Relaxed structures from a DFT study of these cases:
- tricarbonyl(trimethylenemethane)ruthenium adsorbed on a full inhibitor layer of benzenethiol (bound by PhSH + NH2* → C6H5S* + NH3; 3.4 per nm²) on amorphous Si3N4 with 4.3 NH2 and 4.3 NH per nm²
- the reaction Ru(tmm)(CO)3 → Ru(tmm)(CO)2* + CO (Ru(tmm)(CO)3 = tricarbonyl(trimethylenemethane)ruthenium) at a full inhibitor layer of benzenethiol (bound by PhSH + NH2* → C6H5S* + NH3; 3.4 per nm²) on amorphous Si3N4 with 4.3 NH2 and 4.3 NH per nm²
- the reaction [C6H5S]* + Ru(tmm)(CO)3 → [C6H5S]Ru(tmm)(CO)2* + CO (Ru(tmm)(CO)3 = tricarbonyl(trimethylenemethane)ruthenium) at a full inhibitor layer of benzenethiol (bound by PhSH + NH2* → C6H5S* + NH3; 3.4 per nm²) on amorphous Si3N4 with 4.3 NH2 and 4.3 NH per nm²
- the reaction N-H* + Ru(tmm)(CO)3 → N-Ru(CO)3(tmm·H)* (Ru(tmm)(CO)3 = tricarbonyl(trimethylenemethane)ruthenium) at a full inhibitor layer of benzenethiol (bound by PhSH + NH2* → C6H5S* + NH3; 3.4 per nm²) on amorphous Si3N4 with 4.3 NH2 and 4.3 NH per nm²
- tricarbonyl(trimethylenemethane)ruthenium adsorbed on a full inhibitor layer of benzenethiol (bound by PhSH + NH2* → C6H5S* + NH3; 3.4 per nm²), less one molecule per cell, on amorphous Si3N4 with 4.3 NH2 and 4.3 NH per nm²
- the reaction N-H* + Ru(tmm)(CO)3 → N-Ru(CO)3(tmm·H)* (Ru(tmm)(CO)3 = tricarbonyl(trimethylenemethane)ruthenium) at a full inhibitor layer of benzenethiol (bound by PhSH + NH2* → C6H5S* + NH3; 3.4 per nm²), less one molecule per cell, on amorphous Si3N4 with 4.3 NH2 and 4.3 NH per nm²
- the reaction Ru(tmm)(CO)3 → Ru(tmm)(CO)2* + CO (Ru(tmm)(CO)3 = tricarbonyl(trimethylenemethane)ruthenium) at a full inhibitor layer of benzenethiol (bound by PhSH + NH2* → C6H5S* + NH3; 3.4 per nm²), less one molecule per cell, on amorphous Si3N4 with 4.3 NH2 and 4.3 NH per nm²
- the reaction [C6H5S]* + Ru(tmm)(CO)3 → [C6H5S]Ru(tmm)(CO)2* + CO (Ru(tmm)(CO)3 = tricarbonyl(trimethylenemethane)ruthenium) at a full inhibitor layer of benzenethiol (bound by PhSH + NH2* → C6H5S* + NH3; 3.4 per nm²), less one molecule per cell, on amorphous Si3N4 with 4.3 NH2 and 4.3 NH per nm²

They can include metastable forms and reference structures, such as a clean host or a free molecule. Learned potentials proposed many of the starting structures, and made any amorphous part.

A slab (C18H37N43S3Si31), relaxed in r2SCAN+rVV10 with the first 39 atoms held:
132
Lattice="10.7284 0 0 0.5929 10.8538 0 0 0 25" pbc="T T F"
H 2.188 4.547 6
H 5.754 2.33 6.18
H 10.494 4.261 6.169
H 3.997 7.335 6.398
H 6.981 8.052 6.418
H 3.483 2.948 6.589
H 6.258 10.457 6.727
H 5.228 4.859 6.786
Si 1.007 4.577 6.898
H 1.956 8.568 7.009
H 10.335 1.802 7.179
N 3.734 6.919 7.282
Si 5.192 1.868 7.478
N 3.711 2.662 7.536
N 8.811 6.255 7.483
H 2.967 10.382 7.474
N 5.474 0.144 7.553
H 8.732 0.884 7.606
H 11.187 8.916 7.608
N 0.959 6.191 7.706
Si 7.428 7.49 7.714
N 8.138 0.096 7.828
Si 4.791 5.75 7.882
Si 2.231 7.385 7.867
N 10.335 8.554 8.019
N 1.193 3.546 8.275
Si 10.277 6.88 8.401
N 3.258 10.443 8.433
Si 10.619 2.415 8.501
N 6.178 6.616 8.522
Si 6.697 0.455 8.707
N 6.376 2.136 8.839
Si 2.889 3.427 8.774
Si 9.291 9.658 8.783
Si 8.696 4.95 8.914
N 7.897 8.588 8.904
N 9.094 3.269 8.985
N 3.942 4.813 9.137
N 2.371 7.853 9.543
Si 2.26 0.801 9.614
N 0.542 1.141 9.555
Si 3.479 9.264 9.633
Si 7.486 3.035 9.844
N 9.801 5.955 9.777
N 7.272 4.744 9.889
N 3.072 2.275 10.01
N 4.98 8.646 10.021
Si 6.639 8.921 10.036
Si 6.425 6.203 10.213
N 7.115 10.53 10.345
N 9.661 10.514 10.304
Si 3.935 5.087 10.83
N 3.414 10.564 10.801
Si 10.531 0.28 10.904
Si 1.974 7.071 11.108
N 7.044 7.591 11.086
N 5.01 6.291 11.231
N 2.322 5.342 11.326
Si 10.046 5.76 11.436
N 7.747 2.483 11.48
Si 8.447 10.304 11.493
Si 3.652 2.453 11.637
N 4.653 3.795 11.646
Si 4.695 7.945 11.623
N 0.969 9.706 11.639
N 11.109 7.075 11.695
N 10.532 4.123 11.803
N 3.036 7.995 12.15
N 4.75 1.248 12.176
Si 4.366 10.701 12.248
N 10.48 1.386 12.253
Si 9.428 2.786 12.294
Si 1.443 4.236 12.382
Si 10.658 8.566 12.424
N 8.979 8.843 12.351
Si 6.447 1.708 12.527
N 8.745 6.029 12.508
Si 7.933 7.501 12.518
N 2.229 2.706 12.619
H 4.962 4.086 12.571
N 5.274 9.274 12.6
N 7.405 0.346 12.864
Si 2.139 9.365 12.871
H 8.534 5.291 13.174
Si 1.254 1.374 13.276
N 2.958 10.831 13.318
H 5.413 9.147 13.598
H 8.176 10.78 13.759
N 9.026 3.292 13.872
N 0.875 8.749 13.877
S 0.954 5.154 14.314
H 3.707 6.253 14.348
S 6.117 2.772 14.421
H 9.708 3.848 14.376
S 6.8 7.461 14.362
H 8.371 2.822 14.479
H 0.993 7.983 14.527
H 6.604 10.629 14.806
N 0.71 1.522 14.868
H 10.63 2.077 15.091
C 5.083 1.653 15.349
C 3.457 5.856 15.327
C 5.266 0.27 15.411
H 9.111 8.879 15.41
C 2.237 5.207 15.526
C 8.061 7.003 15.531
H 1.379 1.455 15.618
H 7.234 5.045 15.846
C 9.048 7.916 15.902
H 3.978 3.316 16.12
C 4.122 2.246 16.164
C 7.992 5.756 16.153
H 5.273 6.519 16.237
H 5.223 9.276 16.276
C 5.073 10.351 16.256
C 4.328 6.018 16.398
C 1.916 4.72 16.797
H 0.973 4.205 16.937
C 9.956 7.583 16.899
C 3.363 1.469 17.03
C 3.528 0.09 17.074
C 8.892 5.441 17.164
H 10.725 8.294 17.176
C 9.868 6.355 17.543
H 2.634 1.955 17.669
H 8.824 4.476 17.654
C 3.996 5.559 17.667
H 3.517 10.338 17.738
C 2.785 4.906 17.863
H 10.568 6.11 18.333
H 4.683 5.702 18.492
H 2.52 4.53 18.846

A slab (C25H43N43O3RuS3Si31), relaxed in r2SCAN+rVV10 with the first 39 atoms held:
149
Lattice="10.7284 0 0 0.5929 10.8538 0 0 0 32.5" pbc="T T F"
H 2.188 4.547 6
H 5.754 2.33 6.18
H 10.494 4.261 6.169
H 3.997 7.335 6.398
H 6.981 8.052 6.418
H 3.483 2.948 6.589
H 6.258 10.457 6.727
H 5.228 4.859 6.786
Si 1.007 4.577 6.898
H 1.956 8.568 7.009
H 10.335 1.802 7.179
N 3.734 6.919 7.282
Si 5.192 1.868 7.478
N 3.711 2.662 7.536
N 8.811 6.255 7.483
H 2.967 10.382 7.474
N 5.474 0.144 7.553
H 8.732 0.884 7.606
H 11.187 8.916 7.608
N 0.959 6.191 7.706
Si 7.428 7.49 7.714
N 8.138 0.096 7.828
Si 4.791 5.75 7.882
Si 2.231 7.385 7.867
N 10.335 8.554 8.019
N 1.193 3.546 8.275
Si 10.277 6.88 8.401
N 3.258 10.443 8.433
Si 10.619 2.415 8.501
N 6.178 6.616 8.522
Si 6.697 0.455 8.707
N 6.376 2.136 8.839
Si 2.889 3.427 8.774
Si 9.291 9.658 8.783
Si 8.696 4.95 8.914
N 7.897 8.588 8.904
N 9.094 3.269 8.985
N 3.942 4.813 9.137
N 2.371 7.853 9.543
Si 2.272 0.804 9.614
N 0.551 1.146 9.553
Si 3.486 9.263 9.628
N 9.798 5.959 9.777
Si 7.476 3.034 9.856
N 7.274 4.744 9.897
N 3.088 2.277 10.011
N 4.985 8.634 10
Si 6.641 8.92 10.04
Si 6.427 6.205 10.216
N 7.112 10.53 10.349
N 9.656 10.522 10.299
Si 3.937 5.093 10.827
N 3.444 10.57 10.794
Si 10.528 0.287 10.89
Si 1.977 7.074 11.105
N 7.047 7.591 11.098
N 5.011 6.296 11.234
N 2.324 5.348 11.313
Si 10.048 5.761 11.435
N 7.728 2.473 11.5
Si 8.448 10.297 11.49
Si 3.671 2.468 11.637
N 4.671 3.809 11.65
Si 4.691 7.952 11.608
N 0.975 9.709 11.601
N 11.112 7.078 11.695
N 10.534 4.124 11.792
N 3.037 8.007 12.138
N 4.765 1.274 12.213
N 10.472 1.388 12.241
Si 9.423 2.794 12.285
N 8.987 8.836 12.346
Si 4.373 10.719 12.254
Si 1.443 4.255 12.381
Si 10.669 8.578 12.405
N 8.755 6.025 12.518
Si 7.943 7.495 12.531
Si 6.466 1.677 12.589
N 2.247 2.731 12.604
H 4.969 4.113 12.572
N 5.273 9.286 12.569
Si 2.148 9.392 12.835
N 7.422 0.316 12.881
Si 1.255 1.423 13.24
H 8.531 5.277 13.173
N 2.348 0.012 13.286
H 5.477 9.121 13.547
N 8.961 3.322 13.843
H 8.155 10.728 13.775
N 0.888 8.795 13.856
H 3.937 5.568 14.045
S 0.993 5.211 14.285
H 9.739 3.725 14.362
S 6.766 7.431 14.36
H 8.488 2.674 14.463
H 1.041 8.041 14.512
S 6.152 2.458 14.724
H 9.732 7.329 14.68
H 6.302 10.398 14.73
N 0.682 1.842 14.766
H 10.469 1.605 15.029
C 3.661 5.409 15.082
C 4.91 0.015 15.287
C 4.845 1.402 15.359
C 2.331 5.182 15.429
H 1.312 1.832 15.552
C 9.258 7.378 15.647
H 9.576 10.495 15.651
H 5.667 5.57 15.793
C 7.873 7.372 15.751
H 4.653 9.002 15.904
C 4.596 10.084 15.984
C 3.866 2.002 16.145
C 4.63 5.456 16.077
H 3.817 3.078 16.217
C 9.178 0.29 16.501
H 10.217 0.566 16.632
H 11.122 7.433 16.696
H 7.349 10.032 16.696
C 1.984 5.021 16.777
C 10.042 7.417 16.792
C 3.645 10.678 16.804
C 3.001 1.21 16.891
C 8.677 3.469 16.873
Ru 7.628 1.915 16.964
O 9.389 4.367 16.999
H 0.95 4.834 17.036
C 7.278 7.362 17.016
H 6.2 7.378 17.109
C 4.282 5.345 17.417
H 2.953 10.066 17.37
H 2.282 1.693 17.546
C 7.629 10.659 17.528
C 8.405 0.133 17.687
C 2.954 5.125 17.763
C 9.457 7.408 18.05
C 6.291 2.639 18.066
H 5.046 5.397 18.182
C 8.072 7.366 18.154
H 6.985 10.608 18.398
C 8.666 1.138 18.683
H 9.677 1.516 18.787
H 2.673 5.013 18.804
O 5.578 2.948 18.916
H 10.073 7.426 18.94
H 7.597 7.36 19.129
H 8.075 1.136 19.592
O 6.655 3.651 23.751
C 7.097 4.436 24.426

A slab (C24H43N43O2RuS3Si31), relaxed in r2SCAN+rVV10 with the first 39 atoms held:
147
Lattice="10.7284 0 0 0.5929 10.8538 0 0 0 32.5" pbc="T T F"
H 2.188 4.547 6
H 5.754 2.33 6.18
H 10.494 4.261 6.169
H 3.997 7.335 6.398
H 6.981 8.052 6.418
H 3.483 2.948 6.589
H 6.258 10.457 6.727
H 5.228 4.859 6.786
Si 1.007 4.577 6.898
H 1.956 8.568 7.009
H 10.335 1.802 7.179
N 3.734 6.919 7.282
Si 5.192 1.868 7.478
N 3.711 2.662 7.536
N 8.811 6.255 7.483
H 2.967 10.382 7.474
N 5.474 0.144 7.553
H 8.732 0.884 7.606
H 11.187 8.916 7.608
N 0.959 6.191 7.706
Si 7.428 7.49 7.714
N 8.138 0.096 7.828
Si 4.791 5.75 7.882
Si 2.231 7.385 7.867
N 10.335 8.554 8.019
N 1.193 3.546 8.275
Si 10.277 6.88 8.401
N 3.258 10.443 8.433
Si 10.619 2.415 8.501
N 6.178 6.616 8.522
Si 6.697 0.455 8.707
N 6.376 2.136 8.839
Si 2.889 3.427 8.774
Si 9.291 9.658 8.783
Si 8.696 4.95 8.914
N 7.897 8.588 8.904
N 9.094 3.269 8.985
N 3.942 4.813 9.137
N 2.371 7.853 9.543
Si 2.272 0.804 9.614
N 0.551 1.146 9.553
Si 3.486 9.263 9.628
N 9.798 5.96 9.777
Si 7.476 3.033 9.855
N 7.274 4.744 9.897
N 3.088 2.276 10.01
N 4.985 8.634 10
Si 6.641 8.92 10.04
Si 6.427 6.205 10.216
N 7.112 10.53 10.348
N 9.656 10.523 10.299
Si 3.938 5.093 10.827
N 3.444 10.57 10.794
Si 10.528 0.287 10.89
Si 1.977 7.074 11.104
N 7.047 7.592 11.098
N 5.012 6.296 11.235
N 2.324 5.348 11.313
Si 10.048 5.762 11.435
N 7.728 2.473 11.499
Si 8.448 10.298 11.491
Si 3.671 2.467 11.636
N 4.672 3.807 11.648
Si 4.691 7.952 11.608
N 0.976 9.709 11.6
N 11.113 7.078 11.695
N 10.535 4.125 11.792
N 3.037 8.007 12.138
N 4.765 1.274 12.213
N 10.471 1.388 12.241
Si 9.423 2.795 12.283
N 8.988 8.837 12.345
Si 4.374 10.719 12.253
Si 1.444 4.254 12.381
Si 10.67 8.579 12.405
N 8.756 6.026 12.518
Si 7.944 7.496 12.53
Si 6.466 1.678 12.589
N 2.246 2.73 12.603
H 4.98 4.108 12.568
N 5.273 9.286 12.568
Si 2.148 9.393 12.835
N 7.42 0.316 12.882
Si 1.254 1.423 13.24
H 8.53 5.278 13.173
N 2.348 0.012 13.285
H 5.479 9.12 13.545
N 8.96 3.322 13.841
H 8.16 10.732 13.777
N 0.888 8.797 13.856
H 3.939 5.557 14.036
S 0.995 5.206 14.286
H 9.739 3.725 14.359
S 6.768 7.439 14.359
H 8.491 2.673 14.461
H 1.038 8.046 14.517
S 6.154 2.464 14.723
H 9.735 7.309 14.676
H 6.289 10.41 14.711
N 0.684 1.834 14.769
H 10.465 1.619 15.03
C 3.665 5.408 15.075
C 4.902 0.025 15.277
C 4.846 1.412 15.362
C 2.335 5.185 15.427
H 1.313 1.82 15.555
C 9.263 7.367 15.644
H 9.536 10.47 15.634
C 7.877 7.372 15.748
H 5.672 5.576 15.782
H 4.632 9.011 15.874
C 4.585 10.093 15.969
C 4.636 5.464 16.068
C 3.876 2.011 16.161
H 3.836 3.086 16.247
C 9.157 0.266 16.478
H 10.203 0.523 16.593
H 11.127 7.41 16.692
H 7.315 10.046 16.705
C 1.99 5.039 16.777
C 10.046 7.403 16.788
C 3.643 10.684 16.799
C 3.01 1.216 16.903
C 8.701 3.46 16.861
Ru 7.637 1.917 16.955
O 9.417 4.354 16.988
H 0.957 4.854 17.04
C 7.283 7.37 17.014
H 6.204 7.393 17.107
C 4.29 5.368 17.41
H 2.948 10.072 17.361
C 7.614 10.671 17.533
H 2.298 1.696 17.567
C 8.397 0.124 17.674
C 2.962 5.153 17.761
C 9.462 7.402 18.046
C 6.323 2.666 18.068
H 5.055 5.428 18.173
C 8.077 7.371 18.152
H 6.98 10.632 18.41
C 8.686 1.127 18.664
H 9.703 1.49 18.755
H 2.682 5.053 18.803
O 5.622 2.993 18.921
H 10.078 7.419 18.937
H 7.603 7.371 19.127
H 8.105 1.139 19.58
